Relaxed structures from a DFT study of iPrOH adsorbed on bare NiSi(010), in the setting Pnma, whose b is the shortest axis

They can include metastable forms and reference structures, such as a clean host or a free molecule. Learned potentials proposed many of the starting structures, and made any amorphous part.

A slab (C3H8Ni40OSi40), relaxed in r2SCAN+rVV10 with the first 32 atoms held:
92
Lattice="10.1792 0 0 0 11.0949 0 0 0 28" pbc="T T F"
Si 4.181 0.468 5
Si 9.271 0.468 5
Si 1.636 2.305 5
Si 6.726 2.305 5
Ni 5.048 3.819 5
Ni 10.138 3.819 5
Ni 2.503 4.502 5
Ni 7.593 4.502 5
Si 4.181 6.016 5
Si 9.271 6.016 5
Si 1.636 7.853 5
Si 6.726 7.853 5
Ni 5.048 9.367 5
Ni 10.138 9.367 5
Ni 2.503 10.049 5
Ni 7.593 10.049 5
Ni 2.586 1.046 6.674
Ni 7.676 1.046 6.674
Ni 0.041 1.728 6.674
Ni 5.131 1.728 6.674
Si 3.453 3.242 6.674
Si 8.543 3.242 6.674
Si 0.908 5.079 6.674
Si 5.998 5.079 6.674
Ni 2.586 6.593 6.674
Ni 7.676 6.593 6.674
Ni 0.041 7.276 6.674
Ni 5.131 7.276 6.674
Si 3.453 8.79 6.674
Si 8.543 8.79 6.674
Si 0.908 10.627 6.674
Si 5.998 10.627 6.674
Si 4.181 5.864 8.208
Si 9.271 5.851 8.201
Si 1.639 8.011 8.21
Si 6.721 8.002 8.204
Ni 2.474 4.416 8.342
Ni 5.014 9.459 8.346
Si 4.164 0.569 8.423
Si 9.248 0.559 8.401
Si 1.634 2.219 8.416
Si 6.712 2.207 8.433
Ni 5.027 3.732 8.379
Ni 10.121 3.728 8.362
Ni 7.559 4.407 8.351
Ni 10.11 9.468 8.387
Ni 2.486 10.142 8.371
Ni 7.571 10.138 8.387
Ni 0.046 7.24 9.644
Ni 2.587 6.613 9.656
Ni 7.674 6.593 9.651
Ni 5.131 7.258 9.657
Si 0.903 5.134 9.927
Si 5.973 5.147 9.927
Si 3.434 8.719 9.925
Si 8.511 8.682 9.907
Ni 2.545 1.11 10.237
Ni 0.004 1.7 10.162
Ni 5.079 1.687 10.24
Si 3.446 3.325 10.175
Si 8.578 3.324 10.166
Si 0.939 10.587 10.184
Si 6.01 10.571 10.159
Ni 7.634 1.105 10.267
Ni 7.557 4.924 11.54
Ni 5.024 8.954 11.525
Ni 10.092 8.95 11.481
Si 9.213 0.05 11.62
Si 6.676 2.745 11.644
Ni 4.967 4.158 11.6
Ni 10.074 4.17 11.612
Ni 2.466 4.958 11.562
Si 4.287 6.391 11.603
Si 9.37 6.389 11.602
Si 1.713 7.475 11.596
Si 6.815 7.463 11.605
Ni 2.429 9.699 11.607
Ni 7.517 9.694 11.582
Si 4.127 0.035 11.654
Si 1.613 2.761 11.71
H 0.153 1.553 13.051
O 9.702 0.795 13.236
H 0.618 10.266 13.919
H 8.385 9.863 14.303
C 0.001 11.048 14.38
H 1.683 1.254 14.746
C 8.954 10.457 15.023
C 0.823 0.841 15.277
H 8.313 0.147 15.426
H 0.22 1.66 15.674
H 9.261 9.796 15.835
H 1.194 0.248 16.115

A slab (C3H8Ni40OSi40), relaxed in r2SCAN+rVV10 with the first 32 atoms held:
92
Lattice="10.1792 0 0 0 11.0949 0 0 0 28" pbc="T T F"
Si 4.181 0.468 5
Si 9.271 0.468 5
Si 1.636 2.305 5
Si 6.726 2.305 5
Ni 5.048 3.819 5
Ni 10.138 3.819 5
Ni 2.503 4.502 5
Ni 7.593 4.502 5
Si 4.181 6.016 5
Si 9.271 6.016 5
Si 1.636 7.853 5
Si 6.726 7.853 5
Ni 5.048 9.367 5
Ni 10.138 9.367 5
Ni 2.503 10.049 5
Ni 7.593 10.049 5
Ni 2.586 1.046 6.674
Ni 7.676 1.046 6.674
Ni 0.041 1.728 6.674
Ni 5.131 1.728 6.674
Si 3.453 3.242 6.674
Si 8.543 3.242 6.674
Si 0.908 5.079 6.674
Si 5.998 5.079 6.674
Ni 2.586 6.593 6.674
Ni 7.676 6.593 6.674
Ni 0.041 7.276 6.674
Ni 5.131 7.276 6.674
Si 3.453 8.79 6.674
Si 8.543 8.79 6.674
Si 0.908 10.627 6.674
Si 5.998 10.627 6.674
Si 4.177 5.869 8.205
Si 9.273 5.859 8.212
Si 1.636 8.003 8.209
Si 6.727 8.015 8.203
Ni 2.47 4.411 8.345
Ni 10.109 9.452 8.342
Si 4.167 0.563 8.429
Si 9.269 0.555 8.416
Si 1.618 2.207 8.422
Si 6.705 2.216 8.4
Ni 5.027 3.732 8.385
Ni 10.119 3.728 8.372
Ni 7.565 4.401 8.387
Ni 5.016 9.461 8.351
Ni 2.482 10.135 8.378
Ni 7.577 10.14 8.362
Ni 2.587 6.61 9.66
Ni 7.681 6.627 9.65
Ni 0.043 7.255 9.658
Ni 5.13 7.275 9.655
Si 0.889 5.15 9.926
Si 5.965 5.185 9.909
Si 3.43 8.722 9.928
Si 8.538 8.735 9.928
Ni 2.534 1.085 10.233
Ni 7.64 1.075 10.162
Ni 0 1.664 10.239
Si 3.469 3.299 10.156
Si 8.571 3.282 10.185
Si 0.9 10.544 10.174
Si 6.033 10.547 10.166
Ni 5.09 1.671 10.256
Ni 2.479 4.911 11.524
Ni 7.542 4.914 11.489
Ni 5.014 8.951 11.54
Si 4.132 0.034 11.642
Si 1.587 2.737 11.644
Si 6.667 2.719 11.623
Ni 4.973 4.17 11.583
Ni 10.064 4.168 11.608
Si 4.272 6.4 11.608
Si 9.343 6.393 11.596
Si 1.745 7.481 11.604
Si 6.825 7.485 11.604
Ni 10.101 8.912 11.564
Ni 2.423 9.714 11.598
Ni 7.531 9.703 11.613
Si 9.25 0.015 11.716
H 7.737 1.147 13.072
O 7.101 1.911 13.203
H 9.029 3.629 13.952
H 6.613 3.465 14.411
C 7.239 2.577 14.528
C 8.682 2.956 14.742
H 9.322 2.071 14.755
H 5.643 1.365 15.314
H 7.269 0.716 15.607
C 6.672 1.629 15.556
H 8.785 3.473 15.698
H 6.691 2.104 16.538

A slab (C3H8Ni40OSi40), relaxed in r2SCAN+rVV10 with the first 32 atoms held:
92
Lattice="10.1792 0 0 0 11.0949 0 0 0 28" pbc="T T F"
Si 4.181 0.468 5
Si 9.271 0.468 5
Si 1.636 2.305 5
Si 6.726 2.305 5
Ni 5.048 3.819 5
Ni 10.138 3.819 5
Ni 2.503 4.502 5
Ni 7.593 4.502 5
Si 4.181 6.016 5
Si 9.271 6.016 5
Si 1.636 7.853 5
Si 6.726 7.853 5
Ni 5.048 9.367 5
Ni 10.138 9.367 5
Ni 2.503 10.049 5
Ni 7.593 10.049 5
Ni 2.586 1.046 6.674
Ni 7.676 1.046 6.674
Ni 0.041 1.728 6.674
Ni 5.131 1.728 6.674
Si 3.453 3.242 6.674
Si 8.543 3.242 6.674
Si 0.908 5.079 6.674
Si 5.998 5.079 6.674
Ni 2.586 6.593 6.674
Ni 7.676 6.593 6.674
Ni 0.041 7.276 6.674
Ni 5.131 7.276 6.674
Si 3.453 8.79 6.674
Si 8.543 8.79 6.674
Si 0.908 10.627 6.674
Si 5.998 10.627 6.674
Si 4.184 5.86 8.213
Si 9.266 5.871 8.207
Si 1.636 8.014 8.203
Si 6.727 8 8.211
Ni 7.559 4.413 8.343
Ni 5.021 9.45 8.343
Ni 10.105 9.46 8.348
Si 4.179 0.553 8.415
Si 9.256 0.564 8.429
Si 1.613 2.217 8.401
Si 6.709 2.209 8.419
Ni 5.03 3.728 8.371
Ni 10.116 3.734 8.387
Ni 2.477 4.4 8.39
Ni 2.485 10.14 8.369
Ni 7.573 10.133 8.372
Ni 2.592 6.626 9.649
Ni 7.676 6.611 9.667
Ni 0.04 7.277 9.658
Ni 5.134 7.254 9.664
Si 5.981 5.146 9.929
Si 0.877 5.188 9.91
Si 3.447 8.729 9.926
Si 8.52 8.726 9.931
Ni 2.546 1.077 10.169
Ni 7.625 1.087 10.229
Ni 5.092 1.663 10.236
Si 3.486 3.283 10.192
Si 8.549 3.3 10.154
Si 0.928 10.549 10.165
Si 6.009 10.539 10.167
Ni 10.174 1.673 10.259
Ni 2.454 4.914 11.489
Ni 7.569 4.911 11.53
Si 1.571 2.729 11.616
Ni 4.978 4.165 11.613
Ni 10.055 4.174 11.578
Si 4.257 6.387 11.601
Si 9.359 6.405 11.61
Si 1.74 7.494 11.601
Si 6.829 7.475 11.611
Ni 5.013 8.919 11.557
Ni 10.101 8.949 11.55
Ni 2.437 9.714 11.605
Ni 7.513 9.706 11.61
Si 4.156 0.01 11.674
Si 9.215 0.034 11.651
Si 6.679 2.732 11.656
H 2.399 1.032 13.021
O 1.988 1.915 13.227
H 0.038 1.615 13.872
H 0.732 3.959 14.341
C 1.002 1.82 14.351
H 1.426 10.821 14.645
C 0.993 3.16 15.038
C 1.429 0.661 15.213
H 1.971 3.378 15.471
H 2.425 0.828 15.626
H 0.247 3.145 15.834
H 0.724 0.553 16.038

A slab (C3H8Ni40OSi40), relaxed in r2SCAN+rVV10 with the first 32 atoms held:
92
Lattice="10.1792 0 0 0 11.0949 0 0 0 28" pbc="T T F"
Si 4.181 0.468 5
Si 9.271 0.468 5
Si 1.636 2.305 5
Si 6.726 2.305 5
Ni 5.048 3.819 5
Ni 10.138 3.819 5
Ni 2.503 4.502 5
Ni 7.593 4.502 5
Si 4.181 6.016 5
Si 9.271 6.016 5
Si 1.636 7.853 5
Si 6.726 7.853 5
Ni 5.048 9.367 5
Ni 10.138 9.367 5
Ni 2.503 10.049 5
Ni 7.593 10.049 5
Ni 2.586 1.046 6.674
Ni 7.676 1.046 6.674
Ni 0.041 1.728 6.674
Ni 5.131 1.728 6.674
Si 3.453 3.242 6.674
Si 8.543 3.242 6.674
Si 0.908 5.079 6.674
Si 5.998 5.079 6.674
Ni 2.586 6.593 6.674
Ni 7.676 6.593 6.674
Ni 0.041 7.276 6.674
Ni 5.131 7.276 6.674
Si 3.453 8.79 6.674
Si 8.543 8.79 6.674
Si 0.908 10.627 6.674
Si 5.998 10.627 6.674
Si 4.182 5.858 8.21
Si 9.267 5.867 8.204
Si 1.638 8.017 8.202
Si 6.726 8.005 8.207
Ni 7.559 4.41 8.346
Ni 5.019 9.454 8.342
Si 4.179 0.555 8.416
Si 9.256 0.564 8.429
Si 1.615 2.216 8.401
Si 6.707 2.206 8.421
Ni 5.029 3.728 8.371
Ni 10.117 3.731 8.384
Ni 2.475 4.4 8.389
Ni 10.105 9.461 8.351
Ni 2.487 10.141 8.362
Ni 7.571 10.136 8.379
Ni 2.591 6.628 9.648
Ni 7.676 6.61 9.657
Ni 0.041 7.275 9.651
Ni 5.132 7.256 9.654
Si 0.876 5.185 9.908
Si 5.978 5.15 9.924
Si 3.449 8.737 9.928
Si 8.52 8.722 9.927
Ni 2.551 1.075 10.163
Ni 7.622 1.085 10.233
Ni 5.09 1.664 10.238
Si 3.482 3.28 10.188
Si 8.558 3.298 10.157
Si 0.945 10.547 10.166
Si 5.985 10.545 10.175
Ni -0.001 1.672 10.253
Ni 2.453 4.911 11.484
Ni 7.569 4.912 11.522
Ni 10.104 8.949 11.539
Si 9.22 0.034 11.637
Si 1.575 2.715 11.625
Si 6.676 2.736 11.647
Ni 4.977 4.17 11.606
Ni 10.063 4.173 11.584
Si 4.254 6.394 11.591
Si 9.359 6.405 11.604
Si 1.737 7.484 11.604
Si 6.832 7.48 11.601
Ni 5.011 8.912 11.563
Ni 2.443 9.702 11.613
Ni 7.511 9.714 11.596
Si 4.161 0.018 11.726
H 2.639 1.13 13.031
O 1.979 1.869 13.2
H 3.307 4.103 14.109
H 0.755 4.083 14.251
H 4.216 2.62 14.462
C 2.071 2.409 14.592
H 10.099 2.568 14.669
C 3.34 3.21 14.739
C 0.803 3.179 14.864
H 2.104 1.5 15.196
H 3.45 3.524 15.779
H 0.794 3.481 15.913

A slab (C3H8Ni40OSi40), relaxed in r2SCAN+rVV10 with the first 32 atoms held:
92
Lattice="10.1792 0 0 0 11.0949 0 0 0 28" pbc="T T F"
Si 4.181 0.468 5
Si 9.271 0.468 5
Si 1.636 2.305 5
Si 6.726 2.305 5
Ni 5.048 3.819 5
Ni 10.138 3.819 5
Ni 2.503 4.502 5
Ni 7.593 4.502 5
Si 4.181 6.016 5
Si 9.271 6.016 5
Si 1.636 7.853 5
Si 6.726 7.853 5
Ni 5.048 9.367 5
Ni 10.138 9.367 5
Ni 2.503 10.049 5
Ni 7.593 10.049 5
Ni 2.586 1.046 6.674
Ni 7.676 1.046 6.674
Ni 0.041 1.728 6.674
Ni 5.131 1.728 6.674
Si 3.453 3.242 6.674
Si 8.543 3.242 6.674
Si 0.908 5.079 6.674
Si 5.998 5.079 6.674
Ni 2.586 6.593 6.674
Ni 7.676 6.593 6.674
Ni 0.041 7.276 6.674
Ni 5.131 7.276 6.674
Si 3.453 8.79 6.674
Si 8.543 8.79 6.674
Si 0.908 10.627 6.674
Si 5.998 10.627 6.674
Si 4.185 5.856 8.197
Si 9.268 5.851 8.196
Si 1.639 8.019 8.2
Si 6.714 8.015 8.204
Ni 2.472 4.412 8.339
Si 4.16 0.568 8.414
Si 9.267 0.567 8.422
Si 1.621 2.214 8.412
Si 6.714 2.209 8.418
Ni 5.031 3.728 8.374
Ni 10.116 3.727 8.37
Ni 7.56 4.405 8.358
Ni 5.003 9.472 8.387
Ni 10.116 9.469 8.377
Ni 2.483 10.142 8.37
Ni 7.58 10.144 8.36
Ni 2.584 6.607 9.624
Ni 7.671 6.609 9.639
Ni 0.04 7.248 9.63
Ni 5.107 7.265 9.645
Si 0.892 5.146 9.917
Si 5.968 5.163 9.921
Si 8.509 8.704 9.906
Si 3.369 8.724 9.988
Ni 2.546 1.127 10.229
Ni 7.642 1.103 10.233
Ni 0.01 1.669 10.242
Ni 5.084 1.681 10.227
Si 3.483 3.343 10.164
Si 8.583 3.318 10.175
Si 1.03 10.509 10.223
Si 6.076 10.547 10.167
Ni 7.554 4.939 11.528
Ni 2.47 4.965 11.545
Ni 5.04 8.937 11.504
Ni 10.096 8.906 11.504
Si 4.118 11.06 11.514
Si 1.594 2.781 11.633
Si 6.678 2.759 11.629
Ni 4.975 4.184 11.61
Ni 10.065 4.195 11.615
Si 4.29 6.413 11.613
Si 9.348 6.415 11.595
Si 1.682 7.369 11.575
Si 6.821 7.443 11.608
Ni 7.536 9.663 11.625
Si 9.232 11.089 11.581
Ni 2.432 9.595 11.824
H 1.165 0.747 13.534
O 1.921 9.937 13.837
H 1.115 9.4 13.863
H 3.602 0.858 14.038
C 1.584 0.16 14.364
C 2.866 0.795 14.844
H 9.82 10.625 15.066
H 2.667 1.81 15.191
C 0.545 0.008 15.453
H 3.299 0.214 15.66
H 0.262 0.989 15.836
H 0.938 10.506 16.279

A slab (C3H8Ni40OSi40), relaxed in rev-vdW-DF2 with the first 32 atoms held:
92
Lattice="10.2708 0 0 0 11.1947 0 0 0 28.252" pbc="T T F"
Si 4.219 0.472 5.045
Si 9.354 0.472 5.045
Si 1.651 2.326 5.045
Si 6.787 2.326 5.045
Ni 5.093 3.853 5.045
Ni 10.229 3.853 5.045
Ni 2.526 4.543 5.045
Ni 7.661 4.543 5.045
Si 4.219 6.07 5.045
Si 9.354 6.07 5.045
Si 1.651 7.924 5.045
Si 6.787 7.924 5.045
Ni 5.093 9.451 5.045
Ni 10.229 9.451 5.045
Ni 2.526 10.139 5.045
Ni 7.661 10.139 5.045
Ni 2.609 1.055 6.734
Ni 7.745 1.055 6.734
Ni 0.041 1.744 6.734
Ni 5.177 1.744 6.734
Si 3.484 3.271 6.734
Si 8.62 3.271 6.734
Si 0.916 5.125 6.734
Si 6.052 5.125 6.734
Ni 2.609 6.652 6.734
Ni 7.745 6.652 6.734
Ni 0.041 7.341 6.734
Ni 5.177 7.341 6.734
Si 3.484 8.869 6.734
Si 8.62 8.869 6.734
Si 0.916 10.723 6.734
Si 6.052 10.723 6.734
Si 4.196 0.501 8.428
Si 9.323 0.506 8.435
Si 1.635 2.304 8.433
Si 6.772 2.293 8.448
Ni 5.08 3.828 8.413
Ni 10.214 3.825 8.42
Ni 2.51 4.52 8.408
Ni 7.643 4.509 8.415
Si 4.201 6.026 8.37
Si 9.337 6.019 8.37
Si 1.637 7.97 8.378
Si 6.765 7.956 8.371
Ni 5.074 9.476 8.399
Ni 2.511 10.17 8.41
Ni 7.647 10.164 8.433
Ni 10.213 9.491 8.457
Ni 7.729 6.64 9.994
Ni 2.612 6.68 10
Ni 0.038 7.305 9.993
Ni 5.169 7.321 9.985
Si 3.502 3.3 10.141
Si 0.937 5.144 10.068
Si 6.044 5.132 10.071
Si 8.589 8.79 10.051
Si 3.494 8.856 10.067
Si 6.044 10.715 10.128
Ni 2.608 1.097 10.16
Ni 7.717 1.091 10.214
Ni 0.023 1.725 10.152
Ni 5.153 1.72 10.153
Si 8.636 3.293 10.158
Si 0.963 10.742 10.158
Ni 2.517 4.673 11.643
Ni 10.188 9.33 11.553
Ni 5.068 9.357 11.639
Ni 7.583 9.993 11.628
Si 9.305 0.239 11.678
Si 1.69 2.545 11.748
Ni 5.041 3.959 11.678
Ni 10.209 3.951 11.66
Ni 7.615 4.636 11.658
Si 4.274 6.13 11.743
Si 9.382 6.083 11.72
Si 1.68 7.899 11.719
Ni 2.498 10.048 11.671
Si 4.219 0.309 11.772
Si 6.745 2.504 11.76
Si 6.785 7.831 11.758
H 0.067 1.745 13.199
O 9.637 1.027 13.347
H 0.257 10.527 14.173
H 8.047 10.334 14.323
C 9.932 0.181 14.555
H 1.415 1.355 15.062
C 8.599 10.905 15.088
H 7.982 0.562 15.409
C 0.467 1.027 15.515
H 10.167 1.911 15.836
H 8.767 10.24 15.948
H 0.706 0.427 16.405

A slab (C3H8Ni40OSi40), relaxed in vdW-DF2 with the first 32 atoms held:
92
Lattice="10.5823 0 0 0 11.5342 0 0 0 29.1088" pbc="T T F"
Si 4.347 0.486 5.198
Si 9.638 0.486 5.198
Si 1.701 2.396 5.198
Si 6.992 2.396 5.198
Ni 5.248 3.97 5.198
Ni 10.54 3.97 5.198
Ni 2.602 4.68 5.198
Ni 7.894 4.68 5.198
Si 4.347 6.254 5.198
Si 9.638 6.254 5.198
Si 1.701 8.164 5.198
Si 6.992 8.164 5.198
Ni 5.248 9.738 5.198
Ni 10.54 9.738 5.198
Ni 2.602 10.447 5.198
Ni 7.894 10.447 5.198
Ni 2.688 1.087 6.938
Ni 7.98 1.087 6.938
Ni 0.043 1.796 6.938
Ni 5.334 1.796 6.938
Si 3.59 3.37 6.938
Si 8.881 3.37 6.938
Si 0.944 5.28 6.938
Si 6.236 5.28 6.938
Ni 2.688 6.854 6.938
Ni 7.98 6.854 6.938
Ni 0.043 7.564 6.938
Ni 5.334 7.564 6.938
Si 3.59 9.138 6.938
Si 8.881 9.138 6.938
Si 0.944 11.048 6.938
Si 6.236 11.048 6.938
Si 4.314 0.477 8.646
Si 9.591 0.482 8.646
Si 4.311 6.221 8.632
Si 9.603 6.217 8.633
Si 1.667 8.202 8.638
Si 6.952 8.184 8.636
Ni 5.248 9.772 8.649
Si 1.671 2.412 8.652
Si 6.967 2.402 8.672
Ni 5.253 3.99 8.661
Ni 10.543 3.988 8.666
Ni 2.606 4.646 8.661
Ni 7.897 4.638 8.665
Ni 10.543 9.79 8.713
Ni 2.608 10.433 8.652
Ni 7.897 10.425 8.675
Ni 2.663 6.916 10.349
Ni 7.941 6.87 10.347
Ni 0.012 7.502 10.35
Ni 5.302 7.509 10.339
Ni 2.676 1.152 10.394
Ni 0.007 1.748 10.392
Ni 5.3 1.746 10.394
Si 3.616 3.34 10.41
Si 8.908 3.341 10.422
Si 0.976 5.332 10.377
Si 6.248 5.311 10.383
Si 8.858 9.033 10.36
Si 3.619 9.099 10.378
Si 1.012 11.112 10.428
Si 6.234 11.094 10.392
Ni 7.934 1.156 10.473
Ni 10.508 9.701 11.823
Ni 5.213 4.032 11.943
Ni 10.542 4.023 11.921
Ni 2.602 4.716 11.91
Ni 7.861 4.67 11.937
Ni 5.234 9.742 11.917
Ni 2.602 10.4 11.942
Ni 7.827 10.351 11.886
Si 9.574 0.27 11.964
Si 4.339 0.358 12.109
Si 6.929 2.541 12.106
Si 1.733 2.583 12.067
Si 9.624 6.143 12.055
Si 4.354 6.189 12.066
Si 6.957 8.21 12.096
Si 1.692 8.262 12.052
H 0.027 1.76 13.614
O 9.888 1.08 13.716
H 0.012 10.866 14.638
H 8.104 10.926 14.781
C 10.091 0.238 14.985
H 1.373 1.24 15.481
C 8.701 11.46 15.522
H 8.179 0.843 15.803
C 0.399 1.034 15.93
H 10.51 1.979 16.21
H 8.796 10.822 16.405
H 0.563 0.449 16.837
